Relaxed structures: Fm-3m CoSi2(111) on Fm-3m NaCl(100)

6 cells of CoSi2(111) on 5 of NaCl(100), with [10-1] along [011]; the film is strained by +4.6% and +0.6% in the plane and −1.4% along its normal. The learned potential PET-MAD placed the film on the substrate, for up to three pairs of terminations. DFT then relaxed up to 6 Å on each side of the interface, with the rest of the substrate held and the rest of the film rigid, and the same atoms of each slab alone.

The interface (35 Cl, 24 Co, 35 Na and 48 Si atoms), relaxed in r2SCAN+rVV10:
142
Lattice="3.9255 0 0 0 19.6273 0 0 0 43.2" pbc="T T F"
Cl 1.966 1.96 6.553
Cl 1.966 5.886 6.553
Cl 1.966 9.811 6.553
Cl 1.966 13.737 6.553
Cl 1.966 17.662 6.553
Na 0.003 -0.001 6.66
Na 0.003 3.924 6.66
Na 0.003 7.85 6.66
Na 0.003 11.775 6.66
Na 0.003 15.701 6.66
Cl 0.003 -0.001 9.399
Na 1.974 1.968 9.367
Cl 0.003 3.925 9.399
Na 1.974 5.893 9.367
Cl 0.003 7.85 9.399
Na 1.974 9.819 9.367
Cl 0.003 11.776 9.399
Na 1.974 13.744 9.367
Cl 0.003 15.701 9.399
Na 1.974 17.669 9.367
Na 0 0 12.166
Cl 1.963 1.963 12.166
Na 0 3.925 12.166
Cl 1.963 5.888 12.166
Na 0 7.851 12.166
Cl 1.963 9.814 12.166
Na 0 11.776 12.166
Cl 1.963 13.739 12.166
Na 0 15.702 12.166
Cl 1.963 17.665 12.166
Cl 0 0 14.941
Na 1.963 1.963 14.941
Cl 0 3.925 14.941
Na 1.963 5.888 14.941
Cl 0 7.851 14.941
Na 1.963 9.814 14.941
Cl 0 11.776 14.941
Na 1.963 13.739 14.941
Cl 0 15.702 14.941
Na 1.963 17.665 14.941
Na 0 0 17.717
Cl 1.963 1.963 17.717
Na 0 3.925 17.717
Cl 1.963 5.888 17.717
Na 0 7.851 17.717
Cl 1.963 9.814 17.717
Na 0 11.776 17.717
Cl 1.963 13.739 17.717
Na 0 15.702 17.717
Cl 1.963 17.665 17.717
Na 1.959 1.96 20.507
Cl 3.922 3.921 20.493
Na 1.959 5.885 20.499
Cl 3.921 7.85 20.482
Na 1.958 9.828 20.5
Cl 3.921 11.785 20.49
Na 1.958 13.735 20.501
Cl 3.92 15.725 20.507
Na 1.958 17.669 20.508
Cl 3.921 19.612 20.528
Na 3.921 7.859 23.221
Na 3.916 0.014 23.327
Cl 1.959 1.96 23.273
Na 3.917 3.926 23.269
Cl 1.953 5.883 23.282
Cl 1.948 9.831 23.262
Na 3.908 11.8 23.294
Cl 1.952 13.749 23.254
Na 3.92 15.669 23.267
Cl 1.949 17.659 23.386
Si 1.769 17.838 26.404
Si 3.726 1.462 26.472
Si 1.764 4.756 26.475
Si 3.727 8.016 26.501
Si 1.767 11.307 26.46
Si 3.724 14.557 26.461
Co 1.76 2.555 27.047
Co 3.731 12.361 27.031
Co 1.759 15.643 27.03
Co 3.734 18.907 27.013
Co 3.729 5.818 27.061
Co 1.763 9.098 27.059
Si 1.77 0.354 27.734
Si 3.723 3.625 27.735
Si 1.766 6.902 27.74
Si 3.727 10.178 27.736
Si 1.767 13.453 27.735
Si 3.723 16.724 27.718
Si 1.763 2.566 29.317
Si 3.726 5.839 29.329
Si 1.763 9.117 29.326
Si 3.726 12.393 29.31
Si 1.762 15.664 29.305
Si 3.727 18.927 29.298
Co 1.765 0.373 30.028
Co 3.725 3.637 30.029
Co 1.763 6.917 30.032
Co 3.725 10.194 30.028
Co 1.764 13.471 30.029
Co 3.724 16.736 30.022
Si 3.727 1.438 30.715
Si 1.763 4.715 30.719
Si 3.726 7.992 30.718
Si 1.763 11.273 30.717
Si 3.726 14.541 30.713
Si 1.762 17.806 30.716
Si 1.762 0.436 32.315
Si 3.725 3.707 32.315
Si 1.762 6.978 32.315
Si 3.725 10.25 32.315
Si 1.762 13.521 32.315
Si 3.725 16.792 32.315
Co 3.722 1.501 33.032
Co 1.759 4.773 33.032
Co 3.722 8.044 33.032
Co 1.759 11.315 33.032
Co 3.722 14.586 33.032
Co 1.759 17.857 33.032
Si 1.762 2.576 33.763
Si 3.725 5.847 33.763
Si 1.762 9.118 33.763
Si 3.725 12.389 33.763
Si 1.762 15.661 33.763
Si 3.725 18.932 33.763
Si 3.721 1.522 35.337
Si 1.758 4.793 35.337
Si 3.721 8.064 35.337
Si 1.758 11.335 35.337
Si 3.721 14.607 35.337
Si 1.758 17.878 35.337
Co 1.757 2.594 36.047
Co 3.72 5.865 36.047
Co 1.757 9.136 36.047
Co 3.72 12.407 36.047
Co 1.757 15.679 36.047
Co 3.72 18.95 36.047
Si 1.757 0.4 36.641
Si 3.719 3.671 36.641
Si 1.757 6.943 36.641
Si 3.719 10.214 36.641
Si 1.757 13.485 36.641
Si 3.719 16.756 36.641

The strained slab of Fm-3m CoSi2(111) alone (24 Co and 48 Si atoms), relaxed in r2SCAN+rVV10:
72
Lattice="3.9255 0 0 0 19.6273 0 0 0 24" pbc="T T F"
Si 3.725 1.43 6.925
Si 1.762 4.701 6.925
Si 3.725 7.973 6.925
Si 1.762 11.244 6.925
Si 3.725 14.515 6.924
Si 1.762 17.786 6.925
Co 1.762 2.504 7.509
Co 3.725 5.775 7.509
Co 1.762 9.046 7.509
Co 3.725 12.318 7.509
Co 1.762 15.589 7.509
Co 3.725 18.86 7.509
Si 1.762 0.314 8.201
Si 3.725 3.586 8.201
Si 1.762 6.857 8.201
Si 3.725 10.128 8.201
Si 1.762 13.399 8.201
Si 3.725 16.671 8.201
Si 1.762 2.532 9.783
Si 3.725 5.804 9.783
Si 1.762 9.075 9.783
Si 3.725 12.346 9.783
Si 1.762 15.617 9.783
Si 3.725 18.889 9.783
Co 1.762 0.336 10.499
Co 3.725 3.608 10.499
Co 1.762 6.879 10.499
Co 3.725 10.15 10.499
Co 1.762 13.421 10.499
Co 3.725 16.693 10.499
Si 3.725 1.404 11.183
Si 1.763 4.676 11.183
Si 3.725 7.947 11.183
Si 1.763 11.218 11.183
Si 3.725 14.489 11.183
Si 1.763 17.76 11.183
Si 1.763 0.362 12.785
Si 3.726 3.633 12.785
Si 1.763 6.904 12.785
Si 3.726 10.176 12.785
Si 1.763 13.447 12.785
Si 3.726 16.718 12.785
Co 3.723 1.427 13.503
Co 1.76 4.699 13.503
Co 3.723 7.97 13.503
Co 1.76 11.241 13.503
Co 3.723 14.512 13.503
Co 1.76 17.783 13.503
Si 1.763 2.502 14.233
Si 3.726 5.773 14.233
Si 1.763 9.044 14.233
Si 3.726 12.315 14.233
Si 1.763 15.587 14.233
Si 3.726 18.858 14.233
Si 3.722 1.448 15.808
Si 1.759 4.719 15.808
Si 3.722 7.99 15.808
Si 1.759 11.261 15.808
Si 3.722 14.533 15.808
Si 1.759 17.804 15.808
Co 1.759 2.52 16.518
Co 3.721 5.791 16.518
Co 1.759 9.062 16.518
Co 3.721 12.333 16.518
Co 1.759 15.605 16.518
Co 3.721 18.876 16.518
Si 1.758 0.326 17.111
Si 3.721 3.597 17.111
Si 1.758 6.869 17.111
Si 3.721 10.14 17.111
Si 1.758 13.411 17.111
Si 3.721 16.682 17.111
